Relaxed crystal structures

Gd2Bi4O9 (P42/mcm), relaxed in r2SCAN:
{"group": "P4_2/mcm", "cell": {"a": 5.523, "c": 16.618}, "sites": [["Gd", "4i", 0.2647, 0.2647, 0], ["Bi", "8o", 0.2356, 0.2356, 0.3479], ["O", "2b", 0, 0, 0.25], ["O", "4g", 0, 0, 0.0817], ["O", "4h", 0.5, 0.5, 0.0839], ["O", "8k", 0, 0.5, 0.0877]]}

Ba7Gd2O10 (R-3m), relaxed in r2SCAN:
{"group": "R-3m", "cell": {"a": 3.853, "c": 85.298}, "sites": [["Ba", "3a", 0, 0, 0], ["Ba", "6c", 0, 0, 0.7047], ["Ba", "6c", 0, 0, 0.4095], ["Ba", "6c", 0, 0, 0.1142], ["Gd", "6c", 0, 0, 0.8166], ["O", "6c", 0, 0, 0.3524], ["O", "6c", 0, 0, 0.0571], ["O", "6c", 0, 0, 0.7618], ["O", "6c", 0, 0, 0.4662], ["O", "6c", 0, 0, 0.1566]]}

Ba11Gd4O17 (R-3m), relaxed in r2SCAN:
{"group": "R-3m", "cell": {"a": 3.844, "c": 141.559}, "sites": [["Ba", "3a", 0, 0, 0], ["Ba", "6c", 0, 0, 0.3563], ["Ba", "6c", 0, 0, 0.7126], ["Ba", "6c", 0, 0, 0.069], ["Ba", "6c", 0, 0, 0.4253], ["Ba", "6c", 0, 0, 0.7816], ["Gd", "6c", 0, 0, 0.1365], ["Gd", "6c", 0, 0, 0.8234], ["O", "6c", 0, 0, 0.6782], ["O", "6c", 0, 0, 0.0345], ["O", "6c", 0, 0, 0.3908], ["O", "6c", 0, 0, 0.7471], ["O", "6c", 0, 0, 0.1034], ["O", "6c", 0, 0, 0.4595], ["O", "6c", 0, 0, 0.8072], ["O", "6c", 0, 0, 0.1527], ["O", "3b", 0, 0, 0.5]]}

Ba7Gd2O10 (R-3m), relaxed in HSE06:
{"group": "R-3m", "cell": {"a": 3.846, "c": 85.177}, "sites": [["Ba", "3a", 0, 0, 0], ["Ba", "6c", 0, 0, 0.7047], ["Ba", "6c", 0, 0, 0.4093], ["Ba", "6c", 0, 0, 0.114], ["Gd", "6c", 0, 0, 0.8165], ["O", "6c", 0, 0, 0.3523], ["O", "6c", 0, 0, 0.057], ["O", "6c", 0, 0, 0.7617], ["O", "6c", 0, 0, 0.4659], ["O", "6c", 0, 0, 0.1566]]}

Ba11Gd4O17 (P-1), relaxed in r2SCAN:
{"group": "P-1", "cell": {"a": 6.728, "b": 6.413, "c": 15.289, "alpha": 98.13, "beta": 86.47, "gamma": 82.11}, "sites": [["Ba", "1a", 0, 0, 0], ["Ba", "2i", 0.5868, 0.286, 0.187], ["Ba", "2i", 0.7541, 0.879, 0.5209], ["Ba", "2i", 0.9611, 0.4692, 0.8739], ["Ba", "2i", 0.5199, 0.764, 0.0759], ["Ba", "2i", 0.701, 0.3579, 0.4046], ["Gd", "2i", 0.1776, 0.5966, 0.3531], ["Gd", "2i", 0.1183, 0.0553, 0.2452], ["O", "2i", 0.2872, 0.1323, 0.1098], ["O", "2i", 0.9464, 0.3967, 0.2725], ["O", "2i", 0.4152, 0.7038, 0.4417], ["O", "2i", -0.0058, 0.0527, 0.6227], ["O", "2i", 0.7035, 0.3039, 0.7796], ["O", "2i", 0.2609, 0.6175, 0.9725], ["O", "2i", 0.8666, 0.9477, 0.1567], ["O", "2i", 0.3518, 0.2534, 0.3258], ["O", "1g", 0, 0.5, 0.5]]}
